Relaxed surfaces of PrIO5 (C2/c)

Miller indices refer to the conventional cell with roughly a = 9.1 Å, b = 6.6 Å, c = 7.7 Å, beta = 115.2°. A slab's termination, or an adsorbate's site, needn't be the most stable one. Unless it was free, the lattice is the bulk crystal's, which may come from another functional.

A (11-2) slab (8 I, 40 O and 8 Pr atoms), relaxed in r2SCAN:
56
Lattice="5.63 0 0 0.8652 11.217 0 0 0 28.381" pbc="T T F"
O 5.785 5.884 7.703
O 3.895 8.075 8.056
O 5.651 2.35 8.524
O 3.061 2.57 8.748
O 4.195 11.198 8.652
Pr 1.621 4.385 8.985
I 4.918 6.853 8.962
O 3.448 5.745 9.109
I 4.322 1.372 9.246
O 6.25 8.124 9.18
Pr 2.442 9.47 9.318
O 5.591 0.147 9.925
O 5.767 5.831 10.314
O 3.869 8.038 10.671
O 4.024 1.718 11.091
O 1.962 3.923 11.311
O 2.223 9.661 11.731
Pr 5.458 0.16 12.407
O 1.66 1.609 12.406
O 4.325 4.033 12.432
I 2.937 2.883 12.535
I 3.456 8.426 12.452
Pr 0.54 5.498 12.627
O 2.135 7.195 12.601
O 4.662 9.776 12.583
O 4.648 7.25 13.268
O 3.937 1.767 13.647
O 2.027 3.875 13.883
O 3.025 8.863 14.498
O 1.115 10.971 14.734
O 6.035 5.487 15.113
O 0.391 2.962 15.798
O 2.918 5.543 15.78
Pr 4.512 7.24 15.754
I 2.115 9.855 15.846
I 1.597 4.312 15.929
O 0.728 8.705 15.949
Pr 4.359 1.36 15.974
O 3.393 11.129 15.975
O 2.829 3.077 16.65
O 3.09 8.815 17.069
O 1.029 11.02 17.29
O 1.184 4.7 17.71
O 4.916 6.907 18.067
O 4.226 1.374 18.456
I 5.495 0.149 19.135
Pr 2.611 3.268 19.063
O 4.432 4.614 19.201
O 1.605 6.993 19.272
I 5.765 5.885 19.419
Pr 3.431 8.353 19.396
O 1.991 10.168 19.633
O 0.857 1.54 19.729
O 5.031 10.388 19.857
O 1.158 4.663 20.325
O 4.898 6.854 20.678

A (110) slab (8 I, 40 O and 8 Pr atoms), relaxed in r2SCAN with the first 20 atoms held:
56
Lattice="5.63 0 0 0.318 14.4972 0 0 0 25.8724" pbc="T T F"
Pr 1.543 4.669 11.203
Pr 4.517 11.918 11.203
Pr 3.191 1.162 11.629
Pr 0.535 8.41 11.629
O 2.036 6.634 12.502
O 5.01 13.883 12.502
O 3.074 3.445 12.601
O 0.418 10.694 12.601
O 5.569 4.106 12.797
O 2.913 11.355 12.797
O 1.371 0.52 12.936
O 4.345 7.769 12.936
O 4.672 1.704 13.602
O 2.016 8.953 13.602
I 0 0 13.994
I 4.302 3.624 13.994
I 2.974 7.249 13.994
I 1.646 10.873 13.994
O 3.932 5.544 14.387
O 1.276 12.793 14.387
O 1.266 0.495 8.205
O 4.246 7.794 8.467
I 0.51 2.01 8.799
I 4.736 5.888 8.919
O 3.771 11.627 8.901
I 3.12 9.355 9.043
I 2.04 12.602 9.103
O 5.633 4.24 9.379
O 3.109 5.33 9.452
O 1.631 10.741 9.696
O 4.749 1.489 9.813
O 1.931 8.177 9.76
O 0.551 13.032 10.06
O 1.708 2.401 10.168
O 3.023 13.614 10.344
O 5.462 6.44 10.515
O 4.19 9.538 10.528
O 1.581 6.704 15.022
O 4.554 13.98 15.04
O 3.009 3.145 15.171
O 0.352 10.379 15.175
O 5.497 3.769 15.397
O 2.832 10.977 15.407
O 0.872 0.627 15.493
O 3.854 7.853 15.512
Pr 5.49 6.104 16.394
Pr 2.852 13.481 16.463
Pr 4.436 9.844 16.742
Pr 1.535 2.528 16.797
O 1.625 4.886 17.547
O 0.457 8.207 17.458
O 4.635 12.132 17.532
O 2.5 0.797 17.686
O 0.433 4.399 18.065
O 4.883 7.821 18.058
O 3.447 11.643 18.062

A (10-2) slab (12 I, 60 O and 12 Pr atoms), relaxed in r2SCAN:
84
Lattice="6.6006 0 0 0 16.5178 0 0 0 25.7184" pbc="T T F"
O 6.54 1.741 7.533
O 0.061 10 7.533
O 6.509 6.509 7.56
O 0.091 14.768 7.56
O 1.922 0.076 7.83
O 4.678 8.335 7.83
O 3.866 4.05 8.018
O 2.735 12.309 8.018
I 0.134 0.006 8.145
Pr 6.26 4.115 8.064
I 6.467 8.264 8.145
Pr 0.34 12.374 8.064
O 1.633 8.189 8.488
O 4.968 16.448 8.488
O 1.478 4.182 9.592
O 5.123 12.441 9.592
I 3.38 4.11 9.784
I 3.221 12.369 9.784
O 3.456 5.914 9.919
Pr 3.455 8.25 9.949
O 3.145 14.173 9.919
Pr 3.145 16.509 9.949
O 0.618 0.075 9.983
O 3.249 2.325 10.045
O 5.983 8.334 9.983
O 3.351 10.584 10.045
O 5.264 4.025 10.165
O 1.336 12.284 10.165
O 4.825 0.056 11.68
O 1.776 8.315 11.68
O 0.021 6.429 11.782
O 6.579 14.688 11.782
Pr 0.355 4.106 11.867
O 2.865 4.232 11.859
Pr 6.245 12.365 11.867
O 3.736 12.491 11.859
O 0.156 1.777 11.988
I 6.538 8.225 12.013
O 6.445 10.036 11.988
I 0.063 16.484 12.013
O 4.683 8.141 12.182
O 1.918 16.4 12.182
O 5.218 4.218 13.536
O 1.383 12.477 13.536
O 3.456 2.323 13.731
I 3.363 4.134 13.706
O 3.144 10.582 13.731
I 3.237 12.393 13.706
O 3.279 5.93 13.936
O 0.436 8.127 13.86
Pr 2.945 8.253 13.851
O 3.322 14.189 13.936
O 6.165 16.386 13.86
Pr 3.656 16.512 13.851
O 1.524 4.044 14.039
O 5.076 12.303 14.039
O 1.964 0.075 15.554
O 4.637 8.334 15.554
O 6.55 1.775 15.674
O 3.918 4.025 15.735
O 0.051 10.034 15.674
O 2.682 12.284 15.735
Pr 6.446 4.109 15.769
O 6.445 6.445 15.799
Pr 0.155 12.368 15.769
O 0.155 14.704 15.799
I 6.521 8.249 15.935
I 0.08 16.508 15.935
O 1.822 8.177 16.127
O 4.778 16.436 16.127
O 1.668 4.17 17.231
O 4.933 12.429 17.231
I 3.434 4.095 17.574
I 3.166 12.353 17.574
O 0.566 0.05 17.7
Pr 3.641 8.244 17.654
O 6.035 8.309 17.7
Pr 2.96 16.503 17.654
O 5.223 4.024 17.888
O 1.378 12.283 17.888
O 3.24 2.359 18.185
O 3.392 5.85 18.159
O 3.361 10.618 18.185
O 3.209 14.109 18.159

A (111) slab (12 I, 60 O and 12 Pr atoms), relaxed in r2SCAN with the first 30 atoms held:
84
Lattice="5.63 0 0 2.4267 20.1686 0 0 0 26.6789" pbc="T T F"
I 3.869 3.855 11.486
I 5.083 13.939 11.486
O 0.834 0.542 12.064
O 2.048 10.627 12.064
O 5.183 9.958 12.233
O 6.396 20.042 12.233
O 4.807 5.146 12.454
O 6.02 15.23 12.454
Pr 5.3 7.499 12.566
Pr 6.513 17.583 12.566
O 4.828 2.591 12.695
O 2.498 3.949 12.662
O 6.041 12.675 12.695
O 3.712 14.033 12.662
I 5.197 0.74 13.339
I 6.411 10.824 13.339
O 3.48 7.616 14.017
O 1.15 8.974 13.984
O 4.693 17.7 14.017
O 2.364 19.058 13.984
Pr 0.678 4.066 14.113
Pr 1.892 14.15 14.113
O 1.171 6.419 14.225
O 2.385 16.503 14.225
O 0.795 1.607 14.446
O 2.009 11.691 14.446
O 3.931 0.938 14.615
O 5.144 11.022 14.615
I 2.109 7.71 15.193
I 3.322 17.794 15.193
O 5.026 2.56 7.235
I 5.501 0.878 7.63
O 3.279 11.658 8.207
O 2.769 16.165 8.261
O 3.829 6.821 8.394
O 1.377 1.421 8.529
O 1.347 6.142 8.584
O 3.571 18.936 8.726
O 2.049 11.6 8.826
O 4.345 0.404 8.908
Pr 2.687 13.9 9.048
Pr 1.401 3.895 9.055
O 2.04 8.855 9.098
I 3.719 17.266 9.505
I 2.522 7.18 9.582
O 3.084 5.053 10.287
O 6.506 13.8 10.326
O 4.255 15.15 10.311
Pr 2.421 0.232 10.423
O 5.317 3.602 10.379
Pr 3.501 10.287 10.355
O 2.928 2.559 10.508
O 4.192 12.615 10.506
O 3.852 7.924 10.742
O 2.368 17.344 10.684
O 4.989 18.05 10.796
O 1.415 7.045 11.038
O 5.777 14.604 15.641
O 2.203 3.599 15.883
O 3.34 13.725 15.937
O 4.823 4.305 15.995
O 2.999 9.034 16.173
O 4.263 19.09 16.171
Pr 2.344 1.248 16.256
Pr 3.691 11.362 16.324
O 7.504 18.046 16.3
O 2.937 6.499 16.368
O 6.315 7.849 16.353
O 4.107 16.596 16.392
I 4.67 14.469 17.097
I 3.473 4.383 17.174
Pr 4.504 7.749 17.631
O 5.151 12.794 17.581
Pr 5.79 17.754 17.624
O 0.419 1.076 17.77
O 5.142 10.049 17.853
O 3.621 2.713 17.953
O 5.845 15.507 18.095
O 3.388 0.06 18.15
O 3.363 14.828 18.284
O 4.423 5.484 18.418
O 3.912 9.991 18.472
I 4.894 0.603 19.049
O 7.795 19.089 19.444
